Relaxed structures from a DFT study of Sr on Ta's site in Ta2O5 (C2/c)

They can include metastable forms and reference structures, such as a clean host or a free molecule. Learned potentials proposed many of the starting structures, and made any amorphous part.

A periodic cell (O50SrTa19, charge +3), relaxed in r2SCAN:
70
Lattice="6.4114 -7.3006 0.0282 -7.7548 -2.4335 5.341 -5.068 -7.3006 -5.3974" pbc="T T T"
Ta -3.508 -10.856 -4.097
Ta -0.883 -13.612 -4.036
O -5.608 -6.956 -4.007
O -1.682 -10.178 -3.399
O -1.866 -15.047 -3.271
O 1.43 -11.893 -3.077
O -4.213 -9.396 -2.987
O -7.165 -10.048 -2.552
O -0.886 -12.52 -2.499
O -0.8 -7.601 -2.536
O -3.273 -11.708 -2.106
O 3.183 -9.455 -2.013
O -3.279 -6.926 -1.927
Ta -1.498 -6.096 -1.483
Ta -1.339 -10.92 -1.445
Ta -7.835 -8.585 -1.433
Ta -4.266 -8.472 -1.378
Ta -4.126 -13.12 -1.312
O -6.018 -12.851 -1.281
O 0.429 -10.219 -1.345
O -6.089 -7.848 -1.344
O 0.338 -5.415 -1.346
Ta 2.102 -6.029 -1.237
Ta 2.223 -10.767 -0.968
O -8.748 -12.003 -0.793
O -2.419 -9.391 -0.757
O 4.015 -6.898 -0.659
O -2.698 -14.386 -0.619
O -2.427 -4.469 -0.64
O 1.383 -2.892 -0.396
O -4.922 -5.191 -0.307
O -4.88 -10.049 -0.225
O 1.512 -7.529 -0.035
O -1.544 -11.927 0.083
O -1.416 -2.108 0.132
O -7.853 -9.476 0.166
O -1.419 -6.998 0.182
O -7.553 -14.31 0.375
O -10.225 -10.513 0.487
O -3.942 -7.705 0.643
O 2.557 -5.146 0.624
O -4.04 -12.635 0.667
O -3.969 -2.754 0.709
Sr -11.246 -8.538 0.801
O -6.459 -13.786 1.089
Ta -8.504 -10.988 1.233
Ta -2.104 -8.508 1.163
O -6.776 -6.841 1.223
Ta -1.895 -3.616 1.207
O -6.679 -11.641 1.307
O -0.36 -9.322 1.285
Ta -5.024 -6.171 1.266
Ta -8.535 -6.081 1.293
Ta -4.914 -10.878 1.409
O -0.203 -4.377 1.388
Ta 1.308 -8.473 1.544
O -2.957 -5.249 1.908
O -3.103 -10.105 2.001
O -9.488 -7.511 2.118
O -5.486 -4.654 2.363
O -5.636 -9.482 2.535
O 0.703 -7.069 2.687
O -8.41 -5.035 2.803
O -2.059 -7.728 2.865
O -4.555 -6.991 3.275
O -4.645 -2.149 3.373
Ta -2.733 -6.041 3.603
Ta -2.657 -10.824 3.907
Ta -5.549 -3.787 4.021
O -0.877 -10.191 4.103

A periodic cell (O120SrTa47, charge +3), relaxed in r2SCAN:
168
Lattice="-12.8228 0 -0.0563 -3.7247 7.3006 -10.7666 -3.7247 -7.3006 -10.7666" pbc="T T T"
O -7.976 0.395 -20.147
O -10.618 -0.483 -19.502
O -13.08 0.246 -19.084
O -15.994 -0.305 -18.769
O -12.109 -2.132 -18.199
O -18.486 0.374 -18.17
Ta -16.718 1.252 -17.787
Ta -10.232 -1.271 -17.57
O -14.874 1.92 -17.61
Ta -6.66 -1.158 -17.503
O -8.469 -0.546 -17.521
Ta -13.119 1.249 -17.532
O -17.642 -2.078 -16.918
O -11.232 0.309 -16.909
O -17.69 2.815 -16.901
O -13.768 -0.281 -16.465
O -7.329 2.14 -16.403
O -7.325 -2.702 -16.327
O -16.582 0.372 -16.076
O -10.212 2.721 -16.056
O -10.232 -2.201 -15.989
O -12.71 2.034 -15.578
O -12.75 -2.778 -15.508
O -6.311 -0.347 -15.506
Ta -17.236 -1.083 -15.086
Ta -10.866 1.178 -15.013
Ta -10.948 -3.687 -14.9
O -15.512 -1.929 -14.882
Ta -13.756 -1.171 -14.878
O -9.084 0.479 -14.891
O -15.467 2.874 -14.861
Ta -17.185 3.593 -14.931
O -9.156 -4.395 -14.835
Ta -7.41 -3.675 -14.797
Ta -7.327 1.198 -14.787
Ta -13.669 3.604 -14.823
O -5.429 -2.771 -14.183
O -11.885 -0.364 -14.23
O -5.468 2.103 -14.195
O -11.865 4.468 -14.243
O -14.394 5.084 -13.759
O -14.396 0.294 -13.719
O -7.966 2.705 -13.674
O -7.96 -2.174 -13.637
O -14.471 -4.653 -13.518
O -17.302 -0.286 -13.409
O -10.866 2.095 -13.404
O -17.265 4.627 -13.394
O -17.299 -5.186 -13.303
O -10.906 -2.699 -13.346
O -13.393 -1.989 -12.932
O -13.36 2.741 -12.861
O -6.952 -4.493 -12.75
O -6.97 0.35 -12.843
O -6.978 5.249 -12.785
Ta -5.173 -3.514 -12.478
Ta -11.478 -1.108 -12.304
Ta -11.483 3.589 -12.272
Ta -11.61 -6.154 -12.229
Ta -14.284 -3.403 -12.174
O -9.725 -0.445 -12.167
Ta -5.12 1.228 -12.248
O -16.172 1.92 -12.209
O -9.736 4.348 -12.189
Ta -5.087 6.114 -12.196
O -9.848 -5.345 -12.11
O -16.184 -3.076 -12.083
Ta -7.957 -1.185 -12.08
Ta -14.383 1.237 -12.127
Ta -7.961 3.65 -12.081
Ta -14.375 5.9 -12.095
Ta -8.071 -5.994 -11.966
O -12.511 5.108 -11.612
O -6.126 -2.109 -11.47
O -12.557 0.348 -11.54
O -6.148 2.773 -11.501
O -12.833 -4.622 -11.43
O -15.108 4.403 -11.06
O -8.676 -2.668 -10.972
O -15.046 -0.32 -11.028
O -8.671 2.158 -10.96
O -8.631 7.053 -10.916
O -11.667 -2.179 -10.788
O -5.149 0.293 -10.658
O -11.527 2.668 -10.667
O -11.576 -7.06 -10.643
O -5.158 5.128 -10.645
O -4.935 -4.542 -10.392
O -14.205 -2.891 -10.163
O -13.962 6.582 -10.247
Sr -14.983 -6.051 -10.056
O -7.629 -5.135 -10.148
O -7.654 -0.337 -10.132
O -14.066 2.029 -10.139
O -7.661 4.495 -10.126
O -3.837 -4.026 -9.662
Ta -12.204 -3.621 -9.553
Ta -12.222 1.213 -9.554
Ta -5.961 -6.324 -9.472
O -10.443 -4.334 -9.495
Ta -5.856 -1.156 -9.517
O -10.458 0.453 -9.479
Ta -5.833 3.606 -9.529
O -10.463 5.249 -9.55
Ta -12.276 5.984 -9.55
Ta -8.674 -3.591 -9.382
O -4.056 -1.822 -9.417
Ta -15.065 -1.177 -9.403
Ta -8.703 1.212 -9.382
O -4.062 2.883 -9.426
Ta -15.11 3.573 -9.402
Ta -8.753 5.976 -9.378
O -6.817 -2.754 -8.805
O -13.262 -0.368 -8.823
O -6.857 2.075 -8.789
O -13.242 4.414 -8.814
O -13.188 -5.083 -8.743
O -3.679 -4.609 -8.512
O -9.341 -2.112 -8.282
O -2.91 5.117 -8.277
O -2.938 0.276 -8.226
O -9.385 2.668 -8.247
O -5.955 -5.178 -7.962
O -12.196 -2.621 -8.021
O -5.829 -0.249 -7.928
O -12.236 2.108 -7.95
O -5.845 4.54 -7.941
O -8.343 -4.49 -7.455
O -14.766 -2.158 -7.5
O -8.337 0.35 -7.417
O -14.759 2.748 -7.435
Ta -6.508 -3.634 -6.868
Ta -12.887 -1.174 -6.865
Ta -12.934 3.642 -6.867
O -4.692 -2.952 -6.791
Ta -6.518 1.253 -6.822
O -11.159 4.353 -6.785
Ta -9.346 -1.181 -6.677
O -11.13 -0.479 -6.729
O -4.729 1.938 -6.719
Ta -9.395 3.637 -6.672
Ta -2.966 1.222 -6.632
Ta -2.913 -3.467 -6.359
O -7.501 -2.072 -6.112
O -13.931 0.33 -6.107
O -7.548 2.769 -6.083
O -9.987 -2.745 -5.635
O -3.604 -0.284 -5.516
O -10.057 2.167 -5.498
O -12.934 -2.196 -5.324
O -6.518 0.276 -5.254
O -12.929 2.703 -5.264
O -2.644 -2.74 -4.669
O -9.028 -0.356 -4.717
O -2.61 2.087 -4.686
Ta -7.164 -1.247 -4.168
Ta -13.583 1.208 -4.172
O -11.833 0.467 -4.062
O -5.384 -1.917 -4.034
Ta -10.057 1.165 -3.95
Ta -3.668 -1.085 -3.842
O -8.24 2.084 -3.362
O -1.777 -0.331 -3.35
O -4.332 0.383 -2.845
O -7.195 -0.292 -2.567
O -9.722 0.294 -2.005
O -12.398 -0.505 -1.311
O -2.417 0.408 -0.688

A periodic cell (O50SrTa19, charge +3), relaxed in r2SCAN:
70
Lattice="6.4114 -7.3006 0.0282 -7.7548 -2.4335 5.341 -5.068 -7.3006 -5.3974" pbc="T T T"
Ta -0.829 -13.361 -4.049
Ta -3.61 -10.877 -3.991
O -5.49 -7.028 -3.539
O -1.764 -10.104 -3.35
O -1.874 -14.898 -3.318
O 2.033 -11.839 -2.804
O -4.295 -9.481 -2.826
O -4.409 -7.059 -2.749
O -7.171 -9.955 -2.552
O -0.731 -12.396 -2.507
O -1.01 -7.512 -2.486
O -3.216 -11.746 -2.09
O 3.172 -9.385 -1.962
O -4.965 -14.826 -1.697
Ta -1.332 -10.826 -1.414
Ta -7.932 -8.526 -1.419
Ta -1.202 -5.895 -1.405
O -6.046 -12.562 -1.324
Ta 2.174 -11.026 -1.247
O 0.402 -10.173 -1.22
Ta 2.261 -6.091 -1.203
O 0.514 -5.263 -1.192
Ta -4.21 -12.978 -1.145
Ta -4.488 -8.735 -1.086
O -6.183 -7.868 -1.147
O -8.824 -11.938 -0.721
O -2.49 -9.359 -0.731
O -2.407 -4.508 -0.663
O -2.654 -14.294 -0.588
O 4.005 -6.964 -0.605
O 1.403 -2.811 -0.253
O -5.006 -10.246 -0.173
O -4.932 -5.193 -0.175
O 1.485 -7.539 -0.076
O -7.564 -14.515 0.121
O -1.55 -11.899 0.082
O -1.491 -7.001 0.082
O -1.407 -2.166 0.147
O -7.895 -9.458 0.166
O -10.294 -10.316 0.532
O -3.977 -7.691 0.562
O -4.082 -12.639 0.74
Sr -11.366 -8.207 0.676
O -3.899 -2.808 0.714
O 2.583 -5.174 0.753
Ta -2.099 -8.521 1.184
Ta -8.615 -10.911 1.274
Ta -8.409 -6.113 1.269
Ta -2.041 -3.673 1.3
O -6.786 -11.661 1.413
O -0.329 -9.207 1.359
Ta 1.503 -8.66 1.39
O -6.675 -6.807 1.375
Ta -4.894 -6.069 1.435
O -0.275 -4.393 1.404
Ta -5.058 -11.005 1.629
O -3.149 -10.045 2.004
O -3.063 -5.219 2.011
O -9.367 -7.544 2.129
O -5.696 -9.427 2.531
O -5.591 -4.596 2.462
O 0.752 -6.971 2.583
O -2.125 -7.537 2.757
O -8.419 -5.039 2.785
O -4.637 -2.11 3.347
O -4.532 -6.987 3.383
Ta -2.682 -10.922 3.94
Ta -2.71 -6.107 3.994
Ta -5.606 -3.71 4.108
O -0.94 -10.162 4.172

A periodic cell (O50SrTa19, charge +3), relaxed in r2SCAN:
70
Lattice="6.4114 -7.3006 0.0282 -7.7548 -2.4335 5.341 -5.068 -7.3006 -5.3974" pbc="T T T"
Ta -1.04 -13.05 -4.283
Sr -4.418 -6.968 -4.033
Ta -3.718 -10.819 -3.924
O -0.373 -14.843 -3.739
O -1.761 -10.084 -3.406
O -1.801 -14.803 -3.272
O 2.289 -11.791 -3.03
O -4.275 -9.298 -2.871
O -0.693 -12.394 -2.571
O -7.148 -9.936 -2.61
O -0.817 -7.538 -2.588
O -3.227 -11.807 -2.022
O 3.172 -9.397 -2
O -3.252 -6.971 -1.796
Ta -1.321 -10.811 -1.575
O 0.469 -10.211 -1.459
O 0.263 -5.402 -1.451
O -5.98 -12.709 -1.393
Ta -7.75 -8.5 -1.383
Ta 2.026 -6.07 -1.358
O -5.99 -7.76 -1.277
Ta -1.494 -6.238 -1.266
Ta -4.177 -13.323 -1.234
Ta 2.218 -10.961 -1.194
Ta -4.249 -8.521 -1.108
O -8.795 -11.893 -0.787
O -2.367 -9.39 -0.688
O 3.915 -6.91 -0.712
O -2.399 -4.546 -0.748
O -2.361 -14.244 -0.559
O -4.929 -10.054 -0.157
O -4.888 -5.166 -0.196
O 1.455 -7.544 -0.106
O 1.439 -2.679 -0.144
O -7.657 -14.372 0.098
O -1.163 -11.685 0.141
O -7.67 -9.462 0.147
O -1.401 -2.224 0.079
O -4.869 -14.662 0.24
O -1.309 -7.051 0.316
O -10.156 -10.189 0.465
O -3.776 -12.381 0.61
O 2.304 -5.139 0.642
O -3.917 -2.783 0.591
O -3.879 -7.696 0.756
Ta -8.309 -5.748 1.059
O -6.729 -11.761 1.237
Ta -8.512 -10.921 1.166
Ta -2.076 -3.648 1.248
Ta -2.112 -8.605 1.338
O -6.709 -6.807 1.295
Ta -5.019 -11.036 1.429
O -0.311 -9.328 1.367
Ta 1.393 -8.588 1.413
Ta -4.954 -6.107 1.439
O -0.335 -4.376 1.381
O -10.799 -7.308 1.557
O -3.108 -10.106 2.017
O -3.043 -5.244 1.987
O -5.683 -9.505 2.453
O -5.577 -4.593 2.465
O 0.924 -7.122 2.658
O -8.488 -5.114 2.784
O -2.044 -7.65 2.895
O -4.61 -6.98 3.338
O -4.528 -2.097 3.318
Ta -2.778 -10.909 3.931
Ta -2.688 -6.045 3.857
Ta -5.565 -3.613 4.067
O -0.974 -10.2 4.192

A periodic cell (O50SrTa19, charge +3), relaxed in r2SCAN:
70
Lattice="6.4114 -7.3006 0.0282 -7.7548 -2.4335 5.341 -5.068 -7.3006 -5.3974" pbc="T T T"
Ta -1.037 -13.046 -4.282
Sr -4.407 -6.927 -3.995
Ta -3.715 -10.8 -3.932
O -0.352 -14.834 -3.755
O -1.758 -10.077 -3.403
O -1.76 -14.834 -3.297
O 2.342 -11.827 -2.989
O -4.283 -9.285 -2.878
O -0.696 -12.393 -2.571
O -7.139 -9.942 -2.592
O -0.823 -7.514 -2.591
O -3.22 -11.781 -2.035
O 3.162 -9.388 -1.997
O -3.246 -6.98 -1.772
Ta -1.323 -10.808 -1.568
O 0.468 -10.214 -1.452
O -5.981 -12.715 -1.395
Ta -7.756 -8.497 -1.383
Ta 2.023 -6.063 -1.353
O 0.262 -5.395 -1.434
Ta -4.171 -13.293 -1.26
O -5.995 -7.758 -1.271
Ta 2.217 -10.967 -1.193
Ta -1.497 -6.231 -1.247
Ta -4.256 -8.526 -1.104
O -8.797 -11.891 -0.783
O -2.369 -9.391 -0.682
O 3.909 -6.913 -0.712
O -2.399 -4.551 -0.718
O -2.367 -14.228 -0.596
O -4.93 -10.063 -0.156
O -4.899 -5.169 -0.198
O 1.433 -2.689 -0.165
O 1.454 -7.544 -0.11
O -7.64 -14.381 0.098
O -1.19 -11.705 0.136
O -1.411 -2.232 0.083
O -4.804 -14.71 0.186
O -7.697 -9.447 0.154
O -1.301 -7.055 0.328
O -10.175 -10.203 0.469
O -3.794 -12.386 0.587
O 2.306 -5.13 0.644
O -3.918 -2.785 0.603
O -3.885 -7.699 0.76
Ta -8.334 -5.77 1.063
O -6.739 -11.752 1.239
Ta -8.522 -10.912 1.175
Ta -2.116 -8.609 1.339
O -6.723 -6.807 1.302
Ta -2.073 -3.649 1.261
Ta -5.027 -11.034 1.437
O -0.314 -9.335 1.367
Ta 1.384 -8.58 1.415
Ta -4.966 -6.106 1.436
O -0.327 -4.374 1.397
O -10.684 -7.348 1.473
O -3.113 -10.107 2.021
O -3.053 -5.245 1.992
O -5.689 -9.499 2.453
O -5.583 -4.592 2.465
O 0.925 -7.107 2.64
O -8.509 -5.118 2.777
O -2.047 -7.648 2.895
O -4.611 -6.977 3.341
O -4.535 -2.088 3.32
Ta -2.788 -10.907 3.937
Ta -2.695 -6.045 3.857
Ta -5.574 -3.609 4.067
O -0.981 -10.202 4.186

A periodic cell (O120SrTa47, charge +3), relaxed in r2SCAN:
168
Lattice="-12.8228 0 -0.0563 -3.7247 7.3006 -10.7666 -3.7247 -7.3006 -10.7666" pbc="T T T"
Sr -19.649 0.363 -20.143
O -9.153 -0.247 -19.926
O -10.563 -0.26 -19.474
O -12.969 0.24 -19.031
O -16.046 -0.157 -18.801
O -12.049 -2.077 -18.181
O -18.453 0.297 -17.937
O -14.89 1.87 -17.59
Ta -10.186 -1.23 -17.491
Ta -13.116 1.254 -17.468
O -8.394 -0.531 -17.389
Ta -16.705 1.089 -17.438
Ta -6.633 -1.284 -17.258
O -11.219 0.332 -16.856
O -17.607 2.762 -16.941
O -17.611 -2.111 -16.79
O -13.757 -0.273 -16.357
O -7.288 2.129 -16.348
O -7.328 -2.795 -16.238
O -10.206 2.753 -16.06
O -10.196 -2.176 -15.943
O -16.531 0.247 -15.866
O -12.726 2.086 -15.559
O -12.72 -2.751 -15.462
O -6.289 -0.4 -15.352
Ta -10.858 1.264 -14.992
O -9.1 0.516 -14.851
O -15.503 2.913 -14.871
Ta -17.252 3.641 -14.929
O -9.164 -4.413 -14.765
Ta -10.941 -3.674 -14.842
O -15.513 -1.993 -14.784
Ta -17.301 -1.301 -14.829
Ta -13.779 -1.205 -14.773
Ta -13.727 3.649 -14.774
Ta -7.323 1.205 -14.73
Ta -7.402 -3.745 -14.648
O -11.899 -0.318 -14.196
O -5.473 2.094 -14.157
O -11.899 4.522 -14.209
O -5.491 -2.844 -14.074
O -14.43 5.127 -13.684
O -7.99 -2.176 -13.594
O -14.408 0.281 -13.641
O -7.986 2.702 -13.636
O -14.461 -4.65 -13.492
O -10.893 2.161 -13.38
O -17.283 4.654 -13.404
O -17.317 -5.17 -13.338
O -10.908 -2.674 -13.284
O -17.296 -0.312 -13.285
O -13.388 -2.062 -12.804
O -6.979 0.355 -12.781
O -13.391 2.786 -12.838
O -7 5.217 -12.817
O -7.024 -4.559 -12.737
Ta -11.503 -1.018 -12.369
Ta -11.603 -6.085 -12.193
O -9.846 -5.343 -12.167
Ta -5.141 -3.638 -12.225
O -9.741 -0.405 -12.199
Ta -5.152 1.257 -12.194
O -16.208 1.984 -12.191
Ta -11.544 3.657 -12.24
O -9.769 4.377 -12.163
Ta -5.198 6.132 -12.215
Ta -8.109 -6.14 -12.116
O -16.212 -2.943 -12.129
Ta -14.434 1.282 -12.081
Ta -8.007 3.663 -12.053
Ta -14.421 6.065 -12.078
Ta -14.387 -3.527 -12.035
Ta -7.98 -1.189 -12.037
O -12.568 5.179 -11.55
O -12.584 0.384 -11.507
O -6.182 2.774 -11.452
O -12.587 -4.465 -11.383
O -6.168 -2.13 -11.441
O -15.125 -0.196 -10.959
O -15.115 4.565 -10.956
O -8.722 -2.636 -10.916
O -8.687 2.181 -10.924
O -8.704 7.012 -10.931
O -11.554 2.707 -10.662
O -5.173 5.069 -10.717
O -11.509 -7.023 -10.633
O -15.004 -4.973 -10.592
O -4.985 -4.68 -10.61
O -11.412 -1.901 -10.63
O -5.159 0.299 -10.613
O -13.975 6.812 -10.257
O -14.02 -2.596 -10.187
O -7.864 -5.151 -10.135
O -7.663 -0.324 -10.093
O -14.074 2.12 -10.118
O -7.672 4.532 -10.101
Ta -12.149 -3.3 -9.736
Ta -6.152 -5.761 -9.621
Ta -12.335 6.095 -9.568
O -10.536 -4.311 -9.461
Ta -5.832 -1.183 -9.505
Ta -12.236 1.23 -9.539
Ta -5.83 3.635 -9.505
O -10.518 5.295 -9.495
O -4.058 -1.91 -9.428
Ta -15.144 -1.126 -9.37
O -10.461 0.522 -9.441
O -4.05 2.961 -9.364
Ta -15.09 3.651 -9.355
Ta -8.81 5.976 -9.379
O -14.465 -4.902 -9.279
Ta -8.815 -3.515 -9.296
Ta -8.692 1.224 -9.348
O -6.87 -2.763 -8.795
O -13.259 -0.309 -8.794
O -6.843 2.107 -8.754
O -13.255 4.527 -8.752
O -15.615 -4.526 -8.431
O -9.422 -2.055 -8.233
O -2.96 0.343 -8.214
O -9.351 2.721 -8.217
O -2.915 5.249 -8.216
O -5.802 -5.085 -7.957
O -12.315 -2.73 -7.983
O -12.227 2.173 -7.952
O -5.842 4.654 -7.958
O -5.836 -0.26 -7.915
O -14.775 -2.059 -7.453
O -8.352 -4.486 -7.443
O -8.348 0.383 -7.388
O -14.757 2.815 -7.402
Ta -6.513 -3.557 -6.858
Ta -12.937 -1.191 -6.869
O -4.672 -2.976 -6.808
Ta -6.51 1.257 -6.805
Ta -12.877 3.66 -6.835
O -11.163 -0.461 -6.747
O -4.734 1.967 -6.697
O -11.121 4.401 -6.733
Ta -2.899 -3.61 -6.598
Ta -9.392 -1.112 -6.603
Ta -2.959 1.284 -6.613
Ta -9.342 3.686 -6.65
O -7.513 -2.048 -6.107
O -13.939 0.349 -6.111
O -7.522 2.8 -6.045
O -10.015 -2.686 -5.584
O -3.616 -0.284 -5.562
O -10.044 2.206 -5.494
O -12.925 -2.169 -5.304
O -12.904 2.685 -5.261
O -6.518 0.288 -5.239
O -2.595 -2.808 -4.775
O -9.027 -0.321 -4.705
O -2.615 2.061 -4.663
Ta -13.583 1.19 -4.175
O -5.396 -1.96 -4.093
Ta -7.16 -1.222 -4.128
Ta -3.628 -1.241 -3.996
O -11.819 0.467 -4.035
Ta -10.063 1.214 -3.943
O -1.803 -0.354 -3.395
O -8.238 2.114 -3.357
O -4.365 0.257 -2.938
O -7.179 -0.26 -2.556
O -9.686 0.339 -2.023
O -12.501 -0.468 -1.214
O -2.527 0.393 -0.754

A periodic cell (O50SrTa19, charge +2, atomic moments summing to 0.9 μB), relaxed in r2SCAN:
70
Lattice="6.4114 -7.3006 0.0282 -7.7548 -2.4335 5.341 -5.068 -7.3006 -5.3974" pbc="T T T"
Ta -0.786 -13.476 -4.112
Ta -3.593 -10.875 -4.015
O -5.713 -7.181 -3.973
O -1.732 -10.117 -3.359
O -2.009 -14.85 -3.25
O -4.254 -9.428 -2.851
O 1.987 -11.716 -2.801
O -0.699 -12.434 -2.536
O -7.197 -9.951 -2.545
O -0.75 -7.597 -2.479
O -3.234 -11.754 -2.073
O 3.189 -9.348 -1.968
O -3.274 -6.959 -1.868
Ta -1.251 -10.937 -1.471
Ta -1.5 -6.091 -1.47
Ta -7.901 -8.509 -1.438
O -6.02 -12.674 -1.281
Ta -4.364 -8.436 -1.292
O -6.141 -7.753 -1.315
O 0.319 -5.36 -1.272
Ta -4.173 -13.019 -1.168
Ta 2.197 -10.94 -1.247
O 0.409 -10.151 -1.19
Ta 2.061 -6.025 -1.176
O -8.788 -11.888 -0.699
O -2.386 -9.413 -0.712
O -2.746 -14.343 -0.588
O 3.921 -6.98 -0.623
O -2.431 -4.501 -0.605
O 1.396 -2.793 -0.262
O -4.881 -9.999 -0.14
O 1.45 -7.548 -0.071
O -4.901 -5.147 -0.13
O -7.663 -14.46 0.139
O -1.511 -11.967 0.054
O -1.422 -2.232 0.137
O -7.847 -9.421 0.155
O -1.423 -7.004 0.207
O -10.239 -10.318 0.552
O -4.038 -12.569 0.715
O -3.902 -7.681 0.703
O 2.448 -5.152 0.683
O -3.906 -2.78 0.766
Sr -11.494 -8.36 0.927
Ta -2.088 -8.632 1.023
O -6.717 -11.65 1.295
Ta -8.522 -10.93 1.257
Ta -8.453 -6.108 1.308
Ta -2.041 -3.716 1.318
O -0.337 -9.265 1.367
Ta 1.486 -8.629 1.425
O -6.688 -6.8 1.357
Ta -4.904 -6.097 1.434
Ta -5.009 -10.87 1.502
O -0.272 -4.37 1.462
O -3.102 -10.005 2.057
O -9.408 -7.551 2.116
O -3.002 -5.293 2.052
O -5.526 -4.629 2.532
O -5.688 -9.422 2.557
O 0.549 -7.074 2.703
O -8.444 -5.022 2.784
O -1.746 -7.637 2.942
O -4.446 -7.037 3.376
O -4.659 -2.088 3.386
O -0.465 -7.848 3.499
Ta -2.758 -10.898 3.975
Ta -2.782 -6.062 4.037
Ta -5.632 -3.657 4.127
O -0.969 -10.194 4.157

A periodic cell (O50SrTa19, charge +3), relaxed in HSE06:
70
Lattice="6.4114 -7.3006 0.0282 -7.7548 -2.4335 5.341 -5.068 -7.3006 -5.3974" pbc="T T T"
Ta -0.787 -13.542 -4.077
Ta -3.508 -10.839 -4.104
O -5.625 -7 -4.017
O -1.71 -10.114 -3.411
O -1.907 -14.905 -3.257
O -4.194 -9.374 -2.938
O -7.161 -9.923 -2.592
O -1.036 -7.501 -2.619
O -0.738 -12.435 -2.539
O -3.225 -11.751 -2.131
O 3.152 -9.443 -2.053
O -3.559 -6.644 -1.772
O -4.558 -5.667 -1.668
O -5.976 -12.349 -1.592
Ta -1.282 -10.94 -1.523
Ta -1.349 -5.976 -1.455
O 0.51 -10.315 -1.374
Ta -7.868 -8.485 -1.436
Ta -4.224 -13.009 -1.281
Ta -4.375 -8.671 -1.251
O -6.098 -7.845 -1.318
O 0.399 -5.373 -1.298
Ta 2.149 -6.138 -1.141
Ta 2.305 -10.692 -0.915
O -8.756 -11.952 -0.831
O -2.451 -9.379 -0.783
O 3.989 -6.931 -0.667
O -2.665 -14.318 -0.599
O -2.438 -4.461 -0.628
O -6.423 -14.512 -0.399
O 1.422 -2.837 -0.384
O -4.859 -5.264 -0.327
O -4.958 -10.127 -0.214
O -1.537 -11.89 0.032
O 1.472 -7.542 -0.006
O -7.833 -9.447 0.127
O -1.464 -7.037 0.062
O -1.474 -2.176 0.06
O -7.697 -14.261 0.224
O -10.222 -10.404 0.418
O -3.998 -7.724 0.598
O 2.523 -5.123 0.625
O -4.085 -12.614 0.654
O -3.983 -2.714 0.746
Sr -11.305 -8.456 0.958
Ta -2.118 -8.572 1.103
Ta -8.538 -10.941 1.169
Ta -8.475 -6.065 1.23
O -6.727 -11.67 1.315
O -0.351 -9.256 1.314
O -6.701 -6.777 1.292
O -0.196 -4.311 1.328
Ta -1.934 -3.654 1.307
Ta -5.018 -10.938 1.496
Ta -4.91 -6.279 1.574
Ta 1.293 -8.394 1.658
O -3.139 -10.069 1.998
O -3.002 -5.215 1.96
O -9.449 -7.428 2.147
O -5.5 -4.586 2.285
O -5.67 -9.486 2.568
O -2.181 -7.556 2.644
O -8.439 -4.988 2.723
O 0.614 -7.058 2.8
O -4.601 -6.995 3.306
O -4.617 -2.113 3.342
Ta -2.516 -6.058 3.808
Ta -2.601 -10.853 3.918
Ta -5.502 -3.791 3.994
O -7.265 -2.919 4.034

A periodic cell (O50SrTa19, charge +2, net moment 1 μB), relaxed in HSE06:
70
Lattice="6.4114 -7.3006 0.0282 -7.7548 -2.4335 5.341 -5.068 -7.3006 -5.3974" pbc="T T T"
Ta -0.782 -13.551 -4.075
Ta -3.519 -10.847 -4.074
O -5.609 -6.991 -4.072
O -1.714 -10.113 -3.386
O -1.89 -14.921 -3.253
O -4.213 -9.399 -2.902
O -7.161 -9.922 -2.579
O -0.934 -7.508 -2.59
O -0.733 -12.455 -2.527
O -3.227 -11.762 -2.121
O 3.133 -9.524 -2.055
O -4.307 -5.605 -2.128
O -3.483 -6.599 -1.88
O -6.009 -12.37 -1.605
Ta -1.279 -10.951 -1.519
Ta -1.296 -5.968 -1.454
O 0.495 -10.299 -1.406
Ta -7.87 -8.488 -1.427
Ta -4.263 -13.014 -1.31
O -6.096 -7.831 -1.313
O 0.44 -5.331 -1.299
Ta -4.408 -8.725 -1.197
Ta 2.212 -6.047 -1.191
Ta 2.244 -10.851 -0.887
O -8.767 -11.929 -0.791
O -2.456 -9.396 -0.78
O 3.987 -6.944 -0.67
O -2.674 -14.329 -0.6
O -2.407 -4.489 -0.597
O -6.499 -14.509 -0.439
O 1.399 -2.796 -0.315
O -4.967 -10.166 -0.181
O -1.547 -11.892 0.043
O 1.485 -7.475 0.013
O -1.455 -7.053 0.035
O -4.972 -5.081 -0.027
O -7.828 -9.456 0.13
O -1.452 -2.179 0.076
O -7.746 -14.26 0.23
O -10.229 -10.386 0.503
O -4.108 -12.659 0.641
O -3.979 -7.696 0.554
O 2.539 -5.111 0.639
O -3.962 -2.704 0.724
Sr -11.292 -8.39 0.818
Ta -2.113 -8.581 1.101
Ta -8.532 -10.944 1.193
Ta -8.491 -6.075 1.221
O -6.729 -11.7 1.31
O -0.341 -9.255 1.296
O -6.74 -6.807 1.285
O -0.208 -4.328 1.341
Ta -1.943 -3.651 1.312
Ta -4.96 -6.184 1.444
Ta -5.023 -11.003 1.569
Ta 1.325 -8.397 1.596
O -3.145 -10.073 2.001
O -3.023 -5.188 1.976
O -9.431 -7.463 2.136
O -5.57 -4.66 2.465
O -5.669 -9.511 2.586
O -2.154 -7.541 2.61
O -8.454 -5 2.723
O 0.632 -7.07 2.789
O -4.547 -6.992 3.316
O -4.621 -2.102 3.368
Ta -2.597 -6.064 3.791
Ta -2.614 -10.874 3.926
O -0.88 -10.198 4.076
Ta -5.512 -3.743 4.055
